Relaxed structures from a DFT study of interstitial H in ZnSe (F-43m)

They can include metastable forms and reference structures, such as a clean host or a free molecule. Learned potentials proposed many of the starting structures, and made any amorphous part.

The perfect supercell (128 Se and 128 Zn atoms), relaxed in HSE06:
256
Lattice="-11.402 11.402 11.402 11.402 -11.402 11.402 11.402 11.402 -11.402" pbc="T T T"
Se 9.976 9.977 -9.977
Zn 11.401 8.551 -8.551
Zn 8.551 11.402 -8.551
Se 9.976 7.126 -7.126
Se 7.126 9.977 -7.126
Zn 5.7 5.701 -5.701
Zn 11.401 5.701 -5.701
Zn 8.551 8.552 -5.701
Zn 5.7 11.402 -5.701
Se 4.275 4.276 -4.276
Se 9.976 4.276 -4.276
Se 15.677 4.276 -4.276
Se 7.126 7.126 -4.276
Se 12.827 7.126 -4.275
Se 4.275 9.977 -4.276
Se 9.976 9.977 -4.276
Se 7.126 12.827 -4.275
Se 4.275 15.678 -4.275
Zn 5.7 2.851 -2.85
Zn 11.401 2.851 -2.85
Zn 17.102 2.851 -2.85
Zn 2.85 5.701 -2.85
Zn 8.551 5.701 -2.85
Zn 14.252 5.701 -2.85
Zn 5.7 8.552 -2.85
Zn 11.401 8.552 -2.85
Zn 2.85 11.402 -2.85
Zn 8.551 11.402 -2.85
Zn 5.7 14.253 -2.85
Zn 2.85 17.103 -2.85
Se 4.275 1.425 -1.425
Se 9.976 1.425 -1.425
Se 15.677 1.425 -1.425
Se 1.425 4.276 -1.425
Se 7.126 4.276 -1.425
Se 12.827 4.276 -1.425
Se 4.275 7.126 -1.425
Se 9.976 7.126 -1.425
Se 1.425 9.977 -1.425
Se 7.126 9.977 -1.425
Se 4.275 12.827 -1.425
Se 1.425 15.678 -1.425
Zn -0.001 0 0
Zn 5.7 0 0
Zn 11.401 0 0
Zn 17.102 0 0
Zn 2.85 2.85 0
Zn 8.551 2.85 0
Zn 14.252 2.85 0
Zn -0.001 5.701 0
Zn 5.7 5.701 0
Zn 11.401 5.701 0
Zn 2.85 8.552 0
Zn 8.551 8.551 0
Zn -0.001 11.402 0
Zn 5.7 11.402 0
Zn 2.85 14.253 0
Zn -0.001 17.103 0
Se 4.275 -1.425 1.425
Se 9.976 -1.425 1.425
Se 15.677 -1.425 1.426
Se 1.425 1.425 1.425
Se 7.126 1.425 1.425
Se 12.827 1.425 1.425
Se 18.528 1.425 1.425
Se -1.426 4.276 1.425
Se 4.275 4.276 1.425
Se 9.976 4.276 1.425
Se 15.677 4.276 1.425
Se 1.425 7.126 1.425
Se 7.126 7.126 1.425
Se 12.827 7.126 1.425
Se -1.426 9.977 1.425
Se 4.275 9.977 1.426
Se 9.976 9.977 1.425
Se 1.425 12.827 1.426
Se 7.126 12.827 1.426
Se -1.426 15.678 1.425
Se 4.275 15.678 1.426
Se 1.425 18.528 1.426
Zn 5.7 -2.851 2.851
Zn 11.401 -2.85 2.851
Zn 17.102 -2.85 2.851
Zn 2.85 0 2.851
Zn 8.551 0 2.851
Zn 14.252 0 2.851
Zn -0.001 2.851 2.851
Zn 5.7 2.851 2.851
Zn 11.401 2.85 2.851
Zn 17.102 2.851 2.851
Zn -2.851 5.701 2.851
Zn 2.85 5.701 2.851
Zn 8.551 5.701 2.851
Zn 14.252 5.701 2.851
Zn -0.001 8.551 2.851
Zn 5.7 8.552 2.851
Zn 11.401 8.552 2.851
Zn -2.851 11.402 2.851
Zn 2.85 11.402 2.851
Zn 8.551 11.402 2.851
Zn -0.001 14.253 2.851
Zn 5.7 14.253 2.851
Zn -2.851 17.103 2.851
Zn 2.85 17.103 2.851
Se 4.275 -4.276 4.276
Se 9.976 -4.276 4.276
Se 15.677 -4.276 4.276
Se 1.425 -1.425 4.276
Se 7.126 -1.425 4.276
Se 12.827 -1.425 4.276
Se -1.426 1.425 4.276
Se 4.275 1.425 4.276
Se 9.976 1.425 4.276
Se 15.677 1.425 4.276
Se -4.276 4.276 4.276
Se 1.425 4.276 4.276
Se 7.126 4.276 4.276
Se 12.827 4.276 4.276
Se -1.426 7.126 4.276
Se 4.275 7.126 4.276
Se 9.976 7.126 4.276
Se -4.276 9.977 4.276
Se 1.425 9.977 4.276
Se 7.126 9.977 4.276
Se -1.426 12.827 4.276
Se 4.275 12.827 4.276
Se -4.276 15.678 4.276
Se 1.425 15.678 4.276
Zn 5.7 -5.701 5.701
Zn 11.401 -5.701 5.701
Zn 2.85 -2.851 5.701
Zn 8.551 -2.851 5.701
Zn 14.252 -2.851 5.701
Zn -0.001 0 5.701
Zn 5.7 0 5.701
Zn 11.402 0 5.701
Zn -2.851 2.851 5.701
Zn 2.85 2.85 5.701
Zn 8.551 2.851 5.701
Zn 14.252 2.851 5.701
Zn -5.702 5.701 5.701
Zn -0.001 5.701 5.701
Zn 5.7 5.701 5.701
Zn 11.401 5.701 5.701
Zn -2.851 8.551 5.701
Zn 2.85 8.552 5.701
Zn 8.551 8.551 5.701
Zn -5.702 11.402 5.701
Zn -0.001 11.402 5.701
Zn 5.7 11.402 5.701
Zn -2.851 14.253 5.701
Zn 2.85 14.253 5.701
Se 9.976 -7.126 7.126
Se 7.126 -4.276 7.127
Se 12.827 -4.276 7.126
Se 4.275 -1.425 7.127
Se 9.976 -1.425 7.126
Se 1.425 1.425 7.127
Se 7.126 1.425 7.127
Se 12.827 1.425 7.127
Se -1.426 4.276 7.127
Se 4.275 4.276 7.127
Se 9.976 4.276 7.127
Se -4.276 7.126 7.127
Se 1.425 7.126 7.127
Se 7.126 7.126 7.126
Se 12.827 7.126 7.126
Se -7.127 9.977 7.126
Se -1.426 9.977 7.127
Se 4.275 9.977 7.126
Se 9.976 9.977 7.126
Se -4.276 12.827 7.126
Se 1.425 12.827 7.127
Se 7.126 12.827 7.127
Zn 11.401 -8.552 8.552
Zn 8.551 -5.701 8.552
Zn 5.7 -2.851 8.552
Zn 11.401 -2.85 8.552
Zn 2.85 0 8.552
Zn 8.551 0 8.552
Zn -0.001 2.851 8.552
Zn 5.7 2.851 8.552
Zn 11.401 2.85 8.552
Zn -2.851 5.701 8.552
Zn 2.85 5.701 8.552
Zn 8.551 5.701 8.552
Zn -5.702 8.551 8.552
Zn -0.001 8.552 8.552
Zn 5.7 8.552 8.552
Zn 11.401 8.552 8.552
Zn -8.552 11.402 8.552
Zn -2.851 11.402 8.552
Zn 2.85 11.402 8.552
Zn 8.551 11.402 8.552
Se 9.976 -9.977 9.977
Se 7.126 -7.126 9.977
Se 4.275 -4.276 9.977
Se 9.976 -4.276 9.977
Se 1.425 -1.425 9.977
Se 7.126 -1.425 9.977
Se -1.426 1.425 9.977
Se 4.275 1.425 9.977
Se 9.976 1.425 9.977
Se -4.276 4.276 9.977
Se 1.425 4.276 9.977
Se 7.126 4.276 9.977
Se -7.127 7.126 9.977
Se -1.426 7.126 9.977
Se 4.275 7.126 9.977
Se 9.976 7.126 9.977
Se -9.977 9.977 9.977
Se -4.276 9.977 9.977
Se 1.425 9.977 9.977
Se 7.126 9.977 9.977
Zn 8.551 -8.552 11.402
Zn 5.7 -5.701 11.402
Zn 2.85 -2.85 11.402
Zn 8.551 -2.851 11.402
Zn -0.001 0 11.402
Zn 5.7 0 11.402
Zn -2.851 2.85 11.402
Zn 2.85 2.85 11.402
Zn 8.551 2.851 11.402
Zn -5.702 5.701 11.402
Zn -0.001 5.701 11.402
Zn 5.7 5.701 11.402
Zn -8.552 8.552 11.402
Zn -2.851 8.551 11.402
Zn 2.85 8.552 11.402
Zn 8.551 8.552 11.402
Se 7.126 -4.276 12.827
Se 4.275 -1.425 12.828
Se 1.425 1.425 12.828
Se 7.126 1.425 12.828
Se -1.426 4.276 12.828
Se 4.275 4.276 12.828
Se -4.276 7.126 12.828
Se 1.425 7.126 12.828
Se 7.126 7.126 12.828
Zn 5.7 -2.851 14.253
Zn 2.85 0 14.253
Zn -0.001 2.851 14.253
Zn 5.7 2.85 14.253
Zn -2.851 5.701 14.253
Zn 2.85 5.701 14.253
Se 4.275 -4.276 15.678
Se 1.425 -1.425 15.678
Se -1.426 1.425 15.678
Se 4.275 1.425 15.678
Se -4.276 4.276 15.678
Se 1.425 4.276 15.678
Zn 2.85 -2.85 17.103
Zn -0.001 0 17.103
Zn -2.851 2.85 17.103
Zn 2.85 2.85 17.103
Se 1.425 1.425 18.529

A periodic cell (1 H, 128 Se and 128 Zn atoms, charge +1), relaxed in HSE06:
257
Lattice="-11.402 11.402 11.402 11.402 -11.402 11.402 11.402 11.402 -11.402" pbc="T T T"
Se 9.977 9.984 -9.976
Zn 11.408 8.586 -8.545
Zn 8.547 11.409 -8.548
Se 9.997 7.17 -7.083
Se 7.123 9.98 -7.124
Se 7.125 15.676 -7.127
Zn 5.686 5.708 -5.686
Zn 11.408 5.708 -5.667
Zn 8.541 8.586 -5.667
Zn 5.696 11.407 -5.698
Se 4.272 4.273 -4.273
Se 9.977 4.277 -4.269
Se 15.692 4.279 -4.261
Se 7.123 7.129 -4.273
Se 12.835 7.134 -4.264
Se 4.273 9.978 -4.274
Se 9.98 9.993 -4.26
Se 7.124 12.828 -4.275
Se 4.278 15.675 -4.279
Zn 5.704 14.254 -2.851
Zn 2.865 17.11 -2.866
Zn 11.406 2.846 -2.844
Zn 17.112 2.846 -2.841
Zn 5.7 2.852 -2.847
Zn 2.848 5.7 -2.847
Zn 8.547 5.705 -2.844
Zn 14.255 5.698 -2.843
Zn 5.696 8.555 -2.846
Zn 11.398 8.555 -2.843
Zn 2.853 11.403 -2.849
Zn 8.546 11.412 -2.841
Se 4.276 1.426 -1.427
Se 9.977 1.425 -1.425
Se 15.678 1.424 -1.425
Se 1.424 4.274 -1.426
Se 7.125 4.276 -1.425
Se 12.827 4.275 -1.424
Se 4.274 7.126 -1.426
Se 9.975 7.127 -1.424
Se 1.424 9.977 -1.426
Se 7.124 9.978 -1.424
Se 4.276 12.828 -1.425
Se 1.432 15.673 -1.433
Zn 0.123 17.227 -0.083
Zn 0.004 0.007 -0.004
Zn 5.71 0.01 -0.005
Zn 11.402 -0.001 0
Zn 17.102 0.004 0.002
Zn 14.252 2.849 0
Zn 2.85 2.851 -0.002
Zn 8.553 2.852 -0.002
Zn 0 5.696 0.001
Zn 5.7 5.701 0
Zn 11.398 5.697 -0.001
Zn 17.102 5.695 0.001
Zn 2.852 8.547 0.001
Zn 14.235 8.534 -0.004
Zn 8.549 8.552 0
Zn 0.005 11.364 0.026
Zn 5.704 11.402 0.002
Zn 11.395 11.401 0.001
Zn 2.87 14.256 0.003
Se 4.291 -1.41 1.428
Se 15.674 -1.423 1.422
Se 1.425 1.427 1.424
Se 7.13 1.43 1.425
Se 12.826 1.425 1.424
Se 18.527 1.426 1.425
Se 4.275 4.276 1.422
Se 9.975 4.275 1.424
Se 15.677 4.273 1.425
Se 1.426 7.123 1.423
Se 7.125 7.126 1.424
Se 12.819 7.119 1.428
Se -1.427 9.953 1.424
Se 4.278 9.974 1.422
Se 9.974 9.976 1.425
Se 1.432 12.82 1.42
Se 7.126 12.827 1.426
Se 4.282 15.679 1.426
Se 1.468 18.572 1.445
Se -1.189 15.917 1.663
Zn 5.708 -2.847 2.847
Zn 11.398 -2.849 2.848
Zn 2.853 0.008 2.847
Zn 8.552 -0.001 2.844
Zn 14.25 0.003 2.849
Zn -0.004 2.85 2.846
Zn 5.7 2.852 2.844
Zn 11.402 2.851 2.845
Zn 2.852 5.698 2.848
Zn 8.552 5.702 2.845
Zn 14.254 5.699 2.847
Zn 5.704 8.55 2.849
Zn 11.4 8.554 2.847
Zn 17.088 -2.835 2.857
Zn 17.102 2.851 2.85
Zn -2.85 5.696 2.851
Zn 0.01 8.533 2.861
Zn -2.825 11.363 2.856
Zn 2.865 11.387 2.857
Zn 8.551 11.401 2.85
Zn 5.707 14.248 2.854
Zn 2.884 17.11 2.857
Zn 0.121 14.17 2.972
Zn -2.934 17.228 2.975
Se 4.287 -4.268 4.284
Se 15.675 -4.275 4.276
Se 1.433 -1.413 4.284
Se 7.129 -1.424 4.274
Se 12.829 -1.426 4.272
Se -1.427 1.427 4.276
Se 4.276 1.429 4.274
Se 9.978 1.424 4.271
Se 15.676 1.425 4.275
Se 1.417 4.278 4.268
Se 7.124 4.277 4.271
Se 12.828 4.274 4.272
Se -1.428 7.123 4.277
Se 4.274 7.128 4.272
Se 9.974 7.128 4.272
Se 15.676 7.123 4.278
Se -4.277 9.977 4.275
Se 1.425 9.975 4.276
Se 7.125 9.975 4.275
Se 12.823 9.976 4.278
Se -1.431 12.819 4.283
Se 4.278 12.825 4.278
Se 9.975 12.827 4.275
Se -4.284 15.673 4.283
Se 1.467 15.698 4.318
Zn 5.708 -5.704 5.704
Zn 11.398 -5.703 5.703
Zn 8.547 -2.868 5.683
Zn 2.852 -2.848 5.703
Zn 14.249 -2.847 5.704
Zn -0.004 0.008 5.704
Zn 5.693 -0.007 5.689
Zn 11.406 0.001 5.689
Zn 2.833 2.846 5.683
Zn 8.543 2.842 5.68
Zn -2.853 2.851 5.701
Zn 14.254 2.852 5.696
Zn -5.698 5.7 5.699
Zn -0.002 5.698 5.703
Zn 5.702 5.705 5.689
Zn 11.412 5.712 5.682
Zn -2.85 8.547 5.703
Zn 2.853 8.549 5.704
Zn 8.552 8.554 5.697
Zn -5.7 11.403 5.704
Zn 0.006 11.387 5.716
Zn 5.705 11.398 5.704
Zn 2.883 14.242 5.734
Zn -2.848 14.256 5.72
Se 7.129 -4.278 7.127
Se 12.829 -4.279 7.125
Se 9.99 -1.451 7.1
Se 4.276 -1.424 7.127
Se 1.423 1.429 7.127
Se 7.122 1.421 7.121
Se 12.826 1.425 7.126
Se -1.428 4.276 7.126
Se 4.25 4.29 7.101
Se 9.976 4.275 7.102
Se -4.277 7.126 7.125
Se 1.421 7.128 7.125
Se 7.125 7.126 7.126
Se 12.827 7.127 7.124
Se -7.125 9.978 7.124
Se -1.429 9.974 7.129
Se 4.277 9.974 7.128
Se 9.973 9.98 7.123
Se -4.275 12.828 7.127
Se 1.427 12.825 7.129
Se 7.127 12.826 7.127
Zn 5.693 -2.862 8.544
Zn 8.544 -0.062 8.489
Zn 2.838 -0.007 8.544
Zn 5.639 2.844 8.49
Zn 11.407 2.877 8.513
Zn 8.577 5.706 8.513
Zn -5.697 8.554 8.547
Zn 11.408 8.567 8.536
Zn -8.549 11.407 8.547
Zn 11.402 -8.551 8.551
Zn 8.552 -5.707 8.55
Zn 11.406 -2.862 8.553
Zn -0.007 2.852 8.55
Zn -2.851 5.701 8.551
Zn 2.838 5.705 8.553
Zn -0.002 8.549 8.555
Zn 5.702 8.555 8.553
Zn -2.849 11.402 8.555
Zn 2.853 11.398 8.556
Zn 8.553 11.406 8.551
Se 9.997 1.377 9.928
Se 7.078 4.296 9.929
Se 9.977 -9.976 9.976
Se 7.13 -7.127 9.981
Se 4.276 -4.278 9.98
Se 9.978 -4.28 9.975
Se 1.423 -1.424 9.98
Se 7.122 -1.431 9.972
Se -1.426 1.43 9.981
Se 4.27 1.421 9.972
Se -4.276 4.276 9.976
Se 1.42 4.277 9.975
Se -7.124 7.129 9.974
Se -1.427 7.125 9.976
Se 4.276 7.125 9.976
Se 9.971 7.134 9.969
Se -9.975 9.98 9.974
Se -4.275 9.978 9.975
Se 1.424 9.975 9.976
Se 7.127 9.978 9.977
Zn 8.114 2.412 10.964
Zn 8.553 -8.553 11.403
Zn 8.542 -2.871 11.393
Zn 5.639 -0.062 11.395
Zn 2.83 2.842 11.393
Zn -2.853 2.852 11.404
Zn -5.695 5.705 11.398
Zn -0.006 5.702 11.403
Zn 5.662 5.706 11.428
Zn -8.518 8.585 11.391
Zn -2.851 8.552 11.4
Zn 2.846 8.554 11.403
Zn 8.554 8.571 11.405
H 9.362 3.673 12.218
Se 9.975 -7.127 12.826
Se 7.124 -4.28 12.828
Se 4.249 -1.451 12.841
Se 1.42 1.424 12.828
Se 7.078 1.377 12.848
Se -1.426 4.275 12.826
Se 4.251 4.275 12.826
Se -4.275 7.127 12.826
Se 1.422 7.128 12.825
Se 7.118 7.134 12.822
Se -1.426 9.976 12.825
Zn -2.852 5.697 14.248
Zn 5.702 -2.862 14.257
Zn 2.838 0.002 14.257
Zn -0.006 2.851 14.253
Zn 5.662 2.877 14.257
Zn 2.832 5.712 14.263
Se 4.276 1.425 15.677
Se -4.275 4.275 15.678
Se 1.422 4.274 15.679
Se -1.423 7.119 15.67
Zn 2.853 -2.847 17.1
Zn -0.002 0.003 17.101
Zn -2.851 2.849 17.103
Zn 2.846 2.852 17.105
Se 1.424 1.425 18.527
Se -1.426 4.273 18.528

A periodic cell (1 H, 128 Se and 128 Zn atoms, charge -1), relaxed in HSE06:
257
Lattice="-11.402 11.402 11.402 11.402 -11.402 11.402 11.402 11.402 -11.402" pbc="T T T"
Zn 8.551 11.394 -8.551
Zn 11.397 8.547 -8.547
Se 9.977 7.138 -7.126
Se 9.976 12.824 -7.126
Zn 17.099 5.702 -5.701
Zn 8.555 8.547 -5.706
Zn 5.697 11.4 -5.697
Zn 11.401 11.395 -5.701
Zn 8.549 14.247 -5.699
Zn 5.701 17.1 -5.697
Se 4.272 4.269 -4.261
Se 15.69 4.277 -4.26
Se 7.124 7.125 -4.274
Se 12.837 7.149 -4.266
Se 4.271 9.979 -4.27
Se 9.973 9.978 -4.271
Se 7.12 12.827 -4.271
Se 4.276 15.673 -4.276
Se 10.022 4.318 -4.178
Zn 14.249 5.709 -2.853
Zn 5.702 8.548 -2.852
Zn 11.413 2.834 -2.823
Zn 17.108 2.85 -2.844
Zn 2.853 5.697 -2.848
Zn 8.54 5.708 -2.82
Zn 11.405 8.555 -2.846
Zn 2.848 11.401 -2.836
Zn 8.547 11.4 -2.847
Zn 5.688 14.246 -2.838
Zn 2.852 17.099 -2.847
Se 15.678 1.423 -1.424
Se 1.424 4.271 -1.424
Se 7.111 4.269 -1.422
Se 12.842 4.277 -1.412
Se 4.273 7.129 -1.423
Se 9.976 7.144 -1.409
Se 1.417 9.99 -1.409
Se 7.12 9.979 -1.421
Se 4.261 12.833 -1.411
Se 9.974 12.826 -1.423
Se 1.439 15.671 -1.428
Se 7.126 15.673 -1.426
Zn 17.101 -0.001 -0.001
Zn 2.862 2.844 -0.012
Zn 8.553 2.852 -0.012
Zn 14.258 2.85 0.006
Zn 0.004 5.698 0.001
Zn 5.698 5.697 -0.003
Zn 11.402 5.702 -0.003
Zn 2.85 8.561 0
Zn 8.548 8.56 0.009
Zn 5.686 11.401 0.002
Zn 8.546 14.249 0.004
Zn 5.697 17.099 -0.002
Zn 2.849 19.95 0.002
Zn 0.047 11.458 0.063
Zn 2.793 14.202 0.057
Se 15.67 -1.419 1.424
Se 1.43 1.425 1.42
Se 7.127 1.424 1.42
Se 12.822 1.425 1.423
Se 18.529 1.422 1.426
Se -1.425 4.273 1.427
Se 4.274 4.271 1.426
Se 9.974 4.278 1.423
Se 15.682 4.274 1.432
Se 1.427 7.122 1.422
Se 7.118 7.13 1.426
Se 12.827 7.126 1.427
Se 4.259 9.99 1.433
Se 9.977 9.982 1.433
Se 7.121 12.826 1.427
Se 4.278 15.671 1.411
Se 1.426 18.527 1.424
Se 1.33 12.926 1.52
Zn 11.399 -2.851 2.85
Zn 5.709 -2.842 2.847
Zn 17.098 -2.847 2.846
Zn 2.853 -0.002 2.847
Zn 8.553 0.004 2.846
Zn 14.246 0.003 2.85
Zn 0.001 2.845 2.849
Zn 5.704 2.847 2.846
Zn 11.398 2.852 2.847
Zn 2.849 5.698 2.846
Zn 8.548 5.704 2.846
Zn 5.687 8.561 2.845
Zn 2.787 11.458 2.803
Zn 2.88 17.111 2.839
Zn 17.105 2.847 2.855
Zn -2.851 5.702 2.851
Zn 14.247 5.695 2.853
Zn 0 8.553 2.85
Zn 11.402 8.551 2.853
Zn 8.546 11.406 2.852
Zn 5.688 14.254 2.853
Zn -0.379 14.586 3.227
Se 4.291 -4.258 4.276
Se 15.661 -4.258 4.276
Se 1.429 -1.423 4.273
Se 7.133 -1.42 4.276
Se 12.819 -1.42 4.275
Se 18.523 -1.424 4.278
Se 4.278 1.424 4.274
Se 9.976 1.427 4.276
Se 15.674 1.424 4.277
Se -4.275 4.273 4.277
Se 1.423 4.273 4.274
Se 7.13 4.272 4.274
Se 12.823 4.271 4.278
Se -1.426 7.123 4.276
Se 4.284 7.113 4.271
Se 9.976 7.124 4.276
Se 15.668 7.113 4.28
Se 1.456 9.95 4.266
Se 7.126 9.973 4.274
Se 12.826 9.973 4.278
Se -1.426 12.603 4.275
Se 4.276 12.813 4.269
H -1.426 15.549 4.274
Se 1.523 15.72 4.322
Zn -2.472 14.588 5.32
Zn 11.406 -5.698 5.704
Zn 17.071 -5.692 5.714
Zn 8.553 -2.852 5.702
Zn 2.854 -2.847 5.705
Zn 14.243 -2.842 5.704
Zn 5.706 0.004 5.702
Zn 11.4 0.004 5.706
Zn 2.847 2.847 5.697
Zn 14.248 2.847 5.706
Zn 8.554 2.852 5.704
Zn -0.001 5.702 5.701
Zn 5.706 5.695 5.699
Zn 11.404 5.704 5.706
Zn 2.862 8.538 5.695
Zn -2.852 8.553 5.701
Zn 8.55 8.551 5.699
Zn 0.028 11.319 5.73
Zn 5.695 11.399 5.694
Zn -5.639 11.459 5.749
Zn 2.878 14.236 5.713
Zn 8.547 14.254 5.698
Zn 0.005 17.089 5.707
Se -4.182 12.926 7.032
Se 7.127 -4.276 7.127
Se 12.825 -4.272 7.133
Se 4.282 -1.419 7.127
Se 9.978 -1.429 7.126
Se 1.423 1.422 7.125
Se 7.13 1.425 7.129
Se 12.825 1.424 7.132
Se -1.428 4.273 7.124
Se 4.27 4.274 7.12
Se 9.978 4.278 7.129
Se -4.279 7.122 7.129
Se 1.425 7.123 7.127
Se 7.125 7.125 7.124
Se 12.834 7.13 7.125
Se -7.111 9.99 7.119
Se 4.276 9.973 7.126
Se 9.975 9.982 7.119
Se 1.425 12.817 7.126
Se 7.123 12.827 7.122
Se -1.436 9.95 7.158
Zn 8.553 -5.707 8.546
Zn -0.005 2.847 8.549
Zn 5.693 2.85 8.545
Zn 2.848 5.7 8.55
Zn 11.404 8.56 8.542
Zn -8.538 11.401 8.55
Zn 2.847 11.401 8.549
Zn 8.55 11.405 8.546
Zn -2.899 11.459 8.489
Zn -5.645 14.201 8.495
Zn 5.701 -2.85 8.553
Zn 11.407 -2.841 8.565
Zn 2.851 -0.001 8.553
Zn 8.558 -0.003 8.556
Zn 11.399 2.852 8.564
Zn -2.855 5.698 8.551
Zn 8.55 5.702 8.555
Zn -0.007 8.538 8.564
Zn -5.702 8.562 8.552
Zn 5.699 8.552 8.551
Se 7.132 -7.128 9.982
Se 4.279 -4.275 9.981
Se 9.981 -4.289 9.968
Se 1.425 -1.419 9.984
Se 7.126 -1.43 9.975
Se 4.274 1.423 9.976
Se 9.983 1.411 9.976
Se 1.418 4.274 9.972
Se 7.109 4.277 9.964
Se -7.124 7.129 9.974
Se -1.43 7.113 9.986
Se 4.272 7.127 9.973
Se 9.976 7.144 9.961
Se -9.972 9.979 9.973
Se -4.269 9.991 9.961
Se 1.424 9.973 9.978
Se 7.125 9.983 9.97
Se -7.113 12.833 9.963
Se -1.433 12.813 9.978
Zn 8.555 -8.555 11.405
Zn 5.702 -5.702 11.404
Zn 2.851 -2.85 11.403
Zn 8.557 -2.864 11.39
Zn 0 0.003 11.408
Zn 5.703 -0.002 11.405
Zn 8.538 2.834 11.374
Zn 2.844 2.85 11.395
Zn -0.003 5.695 11.407
Zn 5.703 5.709 11.405
Zn 11.414 5.71 11.371
Zn -2.857 8.561 11.389
Zn 2.849 8.552 11.401
Zn 8.546 8.555 11.398
Zn -11.399 11.4 11.399
Zn -5.7 11.401 11.388
Zn -0.008 11.399 11.397
Se 9.93 4.319 12.727
Se 7.125 -4.279 12.827
Se 9.986 -1.453 12.796
Se 4.274 -1.43 12.828
Se 1.427 1.425 12.832
Se 7.125 1.414 12.827
Se -1.428 4.272 12.831
Se 4.262 4.277 12.811
Se -4.275 7.13 12.82
Se 1.423 7.126 12.827
Se 7.117 7.148 12.819
Se -7.123 9.979 12.822
Se -1.428 9.973 12.827
Se 9.978 9.978 12.823
Zn 8.522 -0.083 14.224
Zn 5.672 2.834 14.24
Zn -2.856 5.704 14.25
Zn 5.688 -2.864 14.259
Zn 2.855 -0.003 14.26
Zn 0.003 2.852 14.256
Zn 2.853 5.702 14.252
Zn 8.548 5.685 14.25
Se 7.025 4.319 15.632
Se 7.094 -1.452 15.688
Se -1.426 1.427 15.678
Se 4.274 1.411 15.685
Se -4.279 4.278 15.676
Se 1.427 4.278 15.68
Se -1.426 7.124 15.678
Zn 2.863 -2.841 17.109
Zn 0.004 0.004 17.101
Zn 2.862 2.852 17.101
Se 1.43 1.424 18.527
Se -1.424 4.272 18.524
Zn 0.004 2.847 19.95
Se -1.424 1.424 21.376
